Relaxed structures: R-3m Ba3As2O8(0001) on Pn-3m Cu2O(111)

1 cell of Ba3As2O8(0001) on 1 of Cu2O(111), with [11-20] along [10-1]; the film is strained by +4.2% and +4.2% in the plane and −2.2% along its normal. The learned potential PET-MAD placed the film on the substrate, for up to three pairs of terminations. DFT then relaxed up to 6 Å on each side of the interface, with the rest of the substrate held and the rest of the film rigid, and the same atoms of each slab alone.

The strained slab of R-3m Ba3As2O8(0001) alone (6 As, 9 Ba and 24 O atoms), relaxed in r2SCAN+rVV10:
39
Lattice="5.996 0 0 -2.998 5.1927 0 0 0 32" pbc="T T F"
Ba -0.479 2.124 6.581
O 2.769 1.978 7.004
O 0.766 4.582 6.994
O -1.974 5.015 7.015
As 2.523 0.395 7.576
O -0.458 2.131 8.969
Ba 2.508 3.855 9.021
O 2.543 0.395 9.265
As -0.472 2.127 10.658
O 5.593 0.508 11.175
O 4.085 2.875 11.172
O 0.893 2.998 11.183
Ba 2.525 0.395 11.768
Ba 2.525 3.857 13.312
O 4.233 1.159 13.909
O 1.012 1.492 13.908
O -0.663 3.727 13.907
As -0.472 2.126 14.468
O 2.526 3.857 15.829
Ba 2.527 0.394 15.995
O -0.472 2.126 16.16
As 2.526 3.857 17.521
O 2.719 2.256 18.083
O 1.044 4.49 18.082
O -2.182 4.826 18.083
Ba -0.473 2.126 18.678
Ba 2.525 0.395 20.222
O 5.333 0.265 20.817
O 1.235 2.89 20.819
O 4.01 3.223 20.818
As 2.526 3.857 21.347
O 2.524 0.386 22.718
Ba -0.468 2.131 22.983
O 2.525 3.854 23.038
As 2.525 0.395 24.41
O 1.036 0.992 24.978
O 3.783 1.393 24.975
O -0.244 4.002 24.986
Ba 2.531 3.855 25.428
